Relaxed structures from a DFT study of an O vacancy in amorphous In-Ga oxide (In:Ga = 1:5)

They can include metastable forms and reference structures, such as a clean host or a free molecule. Learned potentials proposed many of the starting structures, and made any amorphous part.

A periodic cell (Ga60In12O107), relaxed in HSE06:
179
Lattice="12.9408 0 0 0 12.9408 0 0 0 12.9408" pbc="T T T"
O 9.6 12.319 0.046
In 12.247 8.208 0.125
Ga 6.197 5.327 0.197
O 6.075 8.595 0.209
Ga 7.908 8.363 0.345
Ga 10.035 1.201 0.378
Ga 5.153 10.277 0.438
O 8.266 1.689 0.455
O 5.792 2.052 0.515
O 2.859 2.226 0.468
O 8.565 10.014 0.639
In 2.785 0.191 0.808
O 7.614 4.276 0.757
O 6.503 11.603 0.833
O 1.145 8.491 0.949
O 0.019 6.137 1.103
Ga 5.664 0.267 1.158
O 11.64 0.638 1.236
O 0.142 3.38 1.173
Ga 9.433 4.344 1.198
O 11.805 10.896 1.349
O 10.39 2.812 1.372
O 10.681 8.275 1.42
Ga 1.94 6.793 1.526
Ga 1.921 3.353 1.588
O 2.783 5.012 1.626
O 8.145 7.1 1.633
O 1.423 11.865 1.555
Ga 7.141 2.566 1.774
In 2.277 9.964 1.866
O 5.667 5.867 1.992
In 9.989 10.159 2.131
Ga 11.988 2.24 2.212
O 10.416 5.531 2.184
O 4.502 10.342 2.236
O 4.239 0.079 2.345
Ga 12.687 12.39 2.258
O 6.919 0.825 2.572
Ga 4.271 4.82 2.729
O 3.111 7.998 2.676
Ga 9.781 7.254 2.758
O 0.499 1.181 2.888
Ga 12.238 5.86 2.874
Ga 6.91 6.886 2.958
O 5.213 3.266 3.101
O 8.152 3.335 3.128
O 2.107 3.193 3.431
O 1.195 6.476 3.404
O 9.656 11.828 3.395
O 9.152 8.899 3.608
Ga 4.446 8.958 3.559
Ga 7.966 12.658 3.569
Ga 4.906 11.862 3.69
O 6.137 8.284 3.827
O 1.334 9.657 3.766
O 11.356 7.181 3.907
O 11.074 2.307 3.967
O 6.744 11.346 3.96
O 12.397 11.773 4.027
O 12.7 4.516 4.11
O 8.36 6.319 4.147
Ga 9.281 2.45 4.313
O 3.546 5.334 4.346
Ga 1.526 1.598 4.375
Ga 1.694 4.833 4.369
Ga 1.902 7.963 4.373
Ga 4.724 2.153 4.506
O 4.141 10.471 4.65
In 7.046 4.408 4.702
In 7.59 9.631 4.808
Ga 1.016 11.145 4.839
O 4.761 0.349 4.934
O 1.946 12.775 4.95
O 8.544 0.86 4.955
Ga 10.777 11.489 4.951
Ga 12.076 3.195 5.249
O 3.593 8.094 5.28
Ga 11.821 8.149 5.374
O 3.132 2.162 5.556
O 6.086 2.772 5.598
O 8.888 3.732 5.551
In 4.877 6.357 5.605
O 0.612 2.297 5.842
O 11.593 9.943 5.771
Ga 8.847 6.818 5.86
O 0.575 7.54 5.853
O 9.035 10.843 5.892
Ga 3.273 0.276 6.197
O 1.548 4.824 6.272
O 7.57 8.05 6.309
O 1.763 10.396 6.309
Ga 3.756 9.886 6.369
O 10.693 12.775 6.369
Ga 8.739 12.6 6.493
O 10.376 7.722 6.571
O 6.895 12.85 6.704
Ga 6.777 1.75 6.895
O 11.242 3.393 6.857
O 5.796 9.912 6.91
Ga 2.038 3.045 7.06
O 3.929 11.76 7.129
Ga 0.733 6.206 7.183
O 9.078 5.657 7.294
Ga 9.44 3.792 7.35
In 10.336 9.722 7.534
Ga 5.69 11.701 7.512
O 4.421 6.464 7.627
O 2.592 1.139 7.89
O 8.086 2.649 7.895
Ga 6.982 8.86 7.866
O 3.669 3.519 7.995
O 3.185 9.075 7.974
Ga 1.557 9.943 8.036
Ga 10.866 12.817 8.226
O 12.067 6.147 8.267
O 5.763 1.833 8.416
Ga 10.267 6.617 8.367
O 8.389 9.918 8.4
O 8.992 12.775 8.411
Ga 12.03 3.053 8.542
O 0.896 3.385 8.604
O 0.02 9.162 8.61
Ga 4.542 4.939 8.672
O 1.633 6.752 8.695
Ga 3.349 7.445 8.917
O 11.139 11.137 8.86
O 11.811 1.209 8.992
Ga 4.066 1.926 9.092
O 6.369 4.724 9.11
O 10.426 3.755 9.164
O 1.414 11.374 9.24
O 6.248 11.659 9.227
O 10.454 8.292 9.312
Ga 2.167 0.058 9.425
Ga 6.925 2.946 9.428
O 6.586 7.816 9.351
Ga 8.056 11.515 9.403
In 12.909 7.429 9.781
O 3.96 0.139 9.86
O 9.071 6.007 9.867
Ga 7.213 6.136 9.96
O 3.891 5.892 10.087
In 12.673 10.569 10.227
Ga 1.452 3.107 10.438
O 3.585 8.434 10.518
O 1.203 1.155 10.572
O 3.307 2.828 10.577
O 8.197 2.895 10.779
Ga 9.703 9.211 10.772
Ga 12.275 1.145 10.869
O 5.764 2.347 10.907
O 12.501 3.149 10.949
Ga 9.996 3.209 10.863
O 8.59 10.655 10.934
Ga 5.298 12.247 10.888
In 5.545 8.45 11.108
O 0.726 8.785 11.262
Ga 9.963 6.292 11.446
O 12.298 12.278 11.437
O 7.111 12.855 11.394
O 11.804 6.648 11.475
O 5.531 10.507 11.502
O 10.569 1.601 11.565
O 1.587 4.634 11.589
Ga 3.238 5.451 11.749
O 6.594 6.412 11.686
O 11.217 9.806 11.718
Ga 7.204 1.714 11.905
O 9.041 7.841 11.863
Ga 2.44 8.626 12.017
Ga 4.373 2.62 12.187
O 10.191 4.624 12.244
O 4.434 0.01 12.529
In 12.601 4.674 12.501
O 4.631 4.483 12.566
Ga 7.952 11.527 12.562
O 2.832 6.942 12.741
Ga 11.2 11.5 12.667
O 3.261 9.997 12.928

A periodic cell (Ga60In12O107), relaxed in r2SCAN:
179
Lattice="12.9408 0 0 0 12.9408 0 0 0 12.9408" pbc="T T T"
O 3.121 9.937 0.038
O 9.59 12.337 0.023
Ga 6.153 5.322 0.148
O 6.088 8.624 0.229
Ga 10.032 1.212 0.374
O 8.274 1.749 0.426
O 5.804 2.048 0.424
O 2.839 2.176 0.411
In 12.338 8.325 0.404
Ga 7.916 8.358 0.495
Ga 5.089 10.286 0.453
O 8.548 10.034 0.723
In 2.739 0.118 0.83
O 6.482 11.64 0.806
O 7.564 4.321 0.859
Ga 5.629 0.291 1.129
O 11.663 0.629 1.2
O 0.171 3.453 1.163
O 0.14 6.235 1.173
Ga 9.418 4.287 1.3
O 10.465 2.802 1.354
O 11.747 10.899 1.449
Ga 1.962 3.317 1.546
O 10.561 8.234 1.482
O 2.877 4.951 1.595
Ga 2.046 6.623 1.571
In 1.591 9.718 1.564
O 1.356 11.805 1.588
Ga 7.09 2.585 1.77
O 5.46 5.99 1.778
O 8.029 7.102 1.827
Ga 12.065 2.241 2.164
O 10.457 5.534 2.171
In 9.941 10.126 2.249
O 4.523 10.469 2.198
O 4.212 0.195 2.344
Ga 12.654 12.415 2.297
O 2.895 8.099 2.48
O 6.898 0.846 2.559
O 0.609 1.18 2.786
Ga 4.379 4.801 2.758
Ga 12.235 5.868 2.914
Ga 9.708 7.203 2.894
O 5.313 3.212 2.953
O 8.39 3.223 3.027
Ga 6.6 6.909 2.965
O 2.118 3.203 3.394
Ga 4.24 9.09 3.401
O 9.647 11.886 3.4
O 1.214 6.437 3.461
Ga 4.875 11.887 3.624
Ga 7.922 12.648 3.569
O 1.105 9.64 3.73
O 5.931 8.4 3.791
O 9.115 8.886 3.752
O 11.402 7.236 3.917
O 6.699 11.353 3.947
O 11.235 2.163 3.959
O 12.681 4.5 4.138
O 12.358 11.879 4.087
Ga 1.601 1.607 4.315
Ga 9.45 2.257 4.271
O 3.516 5.26 4.337
O 8.675 6.202 4.281
Ga 4.841 2.182 4.446
Ga 1.673 4.79 4.395
O 6.069 5.768 4.379
Ga 1.691 8.004 4.398
In 7.509 4.349 4.594
O 3.999 10.551 4.592
Ga 1.008 11.198 4.779
O 4.861 0.382 4.914
In 7.46 9.624 4.86
O 2.012 12.793 4.892
O 8.5 0.843 4.973
Ga 10.724 11.499 4.998
O 3.401 8.189 5.167
Ga 12.109 3.155 5.282
Ga 11.775 8.189 5.413
O 3.231 2.201 5.496
O 6.225 2.902 5.495
O 9.187 3.576 5.523
In 4.563 6.521 5.583
O 0.706 2.308 5.803
O 11.58 9.981 5.821
Ga 8.928 6.849 5.942
O 0.516 7.557 5.919
O 8.996 10.853 5.879
Ga 3.344 0.326 6.142
O 1.579 4.862 6.302
O 7.53 7.967 6.316
Ga 3.663 9.988 6.315
O 1.705 10.44 6.271
O 10.653 12.802 6.426
Ga 8.712 12.564 6.544
O 10.418 7.732 6.699
O 6.884 12.863 6.709
Ga 6.821 1.782 6.788
O 5.861 9.925 6.824
O 11.368 3.387 6.927
Ga 2.073 3.048 7.054
O 3.939 11.781 7.098
Ga 0.699 6.195 7.236
O 9.107 5.6 7.333
Ga 9.546 3.744 7.374
Ga 5.703 11.694 7.505
O 4.461 6.494 7.611
In 10.477 9.704 7.681
O 2.618 1.162 7.837
O 8.122 2.65 7.845
Ga 7.039 8.875 7.847
O 3.714 3.536 7.946
O 3.129 9.087 7.894
Ga 1.464 9.924 7.982
O 5.779 1.848 8.3
Ga 10.821 12.856 8.288
O 12.071 6.095 8.357
O 8.456 9.911 8.408
Ga 10.265 6.551 8.465
O 8.946 12.784 8.476
O 0.959 3.407 8.613
O 12.832 9.198 8.555
Ga 12.088 3.079 8.654
Ga 4.554 4.942 8.674
O 1.61 6.839 8.707
Ga 3.352 7.473 8.876
O 11.835 1.212 9.022
O 11.107 11.203 9.003
Ga 4.114 1.923 9.054
O 6.378 4.716 9.085
O 10.43 3.751 9.19
O 1.406 11.375 9.186
O 6.231 11.54 9.229
O 6.657 7.805 9.323
Ga 2.175 0.063 9.367
Ga 6.94 2.918 9.366
O 10.494 8.239 9.452
Ga 8.053 11.483 9.455
O 3.98 0.125 9.789
In 12.849 7.478 9.831
O 9.1 5.981 9.946
Ga 7.245 6.109 9.947
O 3.84 5.903 10.049
In 12.704 10.615 10.287
Ga 1.48 3.092 10.444
O 3.753 8.455 10.427
O 3.324 2.824 10.522
O 1.224 1.139 10.553
O 5.748 2.261 10.807
O 8.168 2.927 10.768
Ga 12.29 1.14 10.897
Ga 9.97 3.228 10.893
O 12.517 3.156 10.906
Ga 9.719 9.186 10.901
Ga 5.283 12.249 10.872
O 8.495 10.553 10.992
In 5.716 8.489 11.096
O 0.841 8.866 11.159
O 7.127 12.826 11.346
O 5.389 10.516 11.528
O 12.349 12.298 11.538
O 10.569 1.61 11.559
O 1.6 4.603 11.621
Ga 9.978 6.304 11.554
O 11.829 6.659 11.581
Ga 3.22 5.468 11.734
O 6.584 6.407 11.65
Ga 2.567 8.665 11.808
O 11.238 9.826 11.782
Ga 7.199 1.696 11.871
O 9.007 7.818 11.973
Ga 4.356 2.567 12.128
O 10.187 4.605 12.288
O 4.39 0.025 12.497
O 4.623 4.451 12.455
In 12.598 4.736 12.495
Ga 7.948 11.52 12.597
O 2.672 6.991 12.698
Ga 11.204 11.512 12.739

A periodic cell (Ga60In12O107), relaxed in HSE06:
179
Lattice="12.9408 0 0 0 12.9408 0 0 0 12.9408" pbc="T T T"
O 3.134 9.92 0.049
O 9.604 12.336 0.004
Ga 6.18 5.336 0.188
O 6.095 8.631 0.19
Ga 10.045 1.211 0.364
O 8.284 1.726 0.416
O 5.811 2.039 0.45
O 2.856 2.178 0.438
In 12.386 8.348 0.411
Ga 5.1 10.282 0.447
Ga 7.911 8.354 0.47
O 8.566 10.022 0.694
In 2.768 0.125 0.845
O 7.596 4.302 0.84
O 6.497 11.625 0.788
Ga 5.649 0.273 1.133
O 11.659 0.643 1.207
O 0.171 3.456 1.162
Ga 9.443 4.314 1.244
O 0.143 6.233 1.169
O 10.448 2.808 1.356
O 11.751 10.919 1.418
O 10.618 8.248 1.475
Ga 1.96 3.321 1.556
O 2.884 4.953 1.619
Ga 2.047 6.624 1.586
In 1.63 9.736 1.578
O 1.368 11.822 1.569
Ga 7.133 2.559 1.755
O 8.049 7.112 1.798
O 5.552 5.948 1.863
Ga 12.053 2.25 2.164
O 10.456 5.539 2.165
In 9.958 10.13 2.209
O 4.556 10.441 2.202
O 4.236 0.16 2.345
Ga 12.661 12.419 2.284
O 6.926 0.823 2.542
O 2.908 8.094 2.498
O 0.581 1.183 2.806
Ga 4.388 4.799 2.776
Ga 9.722 7.219 2.85
Ga 12.233 5.875 2.907
O 5.304 3.21 3.009
O 8.351 3.209 3.056
Ga 6.721 6.862 3.075
O 2.093 3.196 3.401
Ga 4.293 9.056 3.401
O 9.646 11.854 3.399
O 1.209 6.445 3.458
Ga 4.884 11.862 3.634
Ga 7.937 12.64 3.568
O 9.139 8.897 3.711
O 1.131 9.646 3.724
O 5.994 8.395 3.772
O 11.374 7.211 3.927
O 11.213 2.199 3.96
O 6.712 11.357 3.97
O 12.674 4.513 4.135
O 12.366 11.856 4.069
O 8.557 6.249 4.221
Ga 1.574 1.606 4.328
Ga 9.434 2.278 4.285
O 3.494 5.246 4.337
Ga 1.656 4.788 4.39
Ga 1.711 8.01 4.387
Ga 4.818 2.163 4.471
O 6.049 5.763 4.492
In 7.425 4.289 4.603
O 4.023 10.514 4.594
In 7.499 9.621 4.816
Ga 1.01 11.188 4.784
O 4.826 0.363 4.915
O 1.986 12.795 4.906
O 8.521 0.83 4.964
Ga 10.734 11.499 4.983
O 3.415 8.162 5.169
Ga 12.102 3.171 5.278
Ga 11.765 8.183 5.408
O 3.208 2.19 5.51
O 6.191 2.859 5.538
O 9.133 3.6 5.527
In 4.495 6.467 5.626
O 0.69 2.321 5.81
O 11.559 9.971 5.807
Ga 8.889 6.844 5.906
O 0.51 7.558 5.897
O 8.997 10.848 5.884
Ga 3.321 0.316 6.148
O 1.568 4.866 6.298
O 7.544 8.015 6.303
Ga 3.69 9.974 6.326
O 1.717 10.43 6.268
O 10.652 12.793 6.407
Ga 8.709 12.566 6.53
O 10.382 7.74 6.661
O 6.881 12.87 6.724
Ga 6.805 1.78 6.846
O 11.34 3.387 6.912
O 5.801 9.918 6.867
Ga 2.068 3.051 7.059
O 3.93 11.783 7.099
Ga 0.691 6.21 7.221
O 9.104 5.621 7.307
Ga 9.526 3.764 7.373
Ga 5.69 11.696 7.511
O 4.448 6.478 7.64
In 10.386 9.727 7.622
Ga 7.005 8.876 7.841
O 2.618 1.161 7.851
O 8.105 2.676 7.864
O 3.129 9.073 7.896
O 3.702 3.54 7.965
Ga 1.483 9.934 7.985
O 12.06 6.134 8.327
Ga 10.831 12.845 8.263
O 5.774 1.865 8.353
Ga 10.259 6.595 8.428
O 8.403 9.933 8.391
O 8.958 12.775 8.457
Ga 12.077 3.069 8.629
O 0.945 3.398 8.61
O 12.878 9.186 8.579
Ga 4.546 4.937 8.709
O 1.607 6.814 8.702
Ga 3.337 7.465 8.887
O 11.123 11.181 8.931
O 11.821 1.212 9.01
Ga 4.095 1.927 9.07
O 6.371 4.733 9.117
O 10.434 3.753 9.182
O 1.405 11.381 9.188
O 6.223 11.584 9.232
O 6.648 7.812 9.331
Ga 2.172 0.063 9.376
Ga 6.937 2.944 9.397
O 10.461 8.275 9.405
Ga 8.039 11.5 9.446
O 3.967 0.138 9.817
In 12.868 7.475 9.822
O 9.104 6.002 9.921
Ga 7.248 6.126 9.968
O 3.826 5.898 10.072
In 12.692 10.602 10.253
Ga 1.477 3.096 10.443
O 3.736 8.439 10.44
O 1.217 1.15 10.544
O 3.325 2.828 10.544
O 5.758 2.301 10.85
O 8.187 2.906 10.768
Ga 12.291 1.144 10.879
Ga 9.983 3.229 10.883
O 12.522 3.165 10.911
Ga 9.722 9.193 10.883
Ga 5.277 12.251 10.884
O 8.513 10.573 10.97
In 5.694 8.499 11.083
O 0.835 8.854 11.173
O 7.12 12.83 11.35
Ga 10.001 6.314 11.516
O 11.848 6.64 11.54
O 5.373 10.514 11.514
O 12.336 12.294 11.49
O 10.587 1.624 11.56
O 1.61 4.597 11.633
O 6.597 6.407 11.672
Ga 3.224 5.469 11.758
Ga 2.557 8.658 11.824
O 11.245 9.832 11.751
Ga 7.204 1.692 11.873
O 9.031 7.821 11.957
Ga 4.37 2.599 12.155
O 10.194 4.62 12.268
O 4.4 0.001 12.519
O 4.634 4.476 12.495
In 12.619 4.74 12.487
Ga 7.964 11.52 12.583
O 2.671 6.987 12.717
Ga 11.212 11.509 12.703
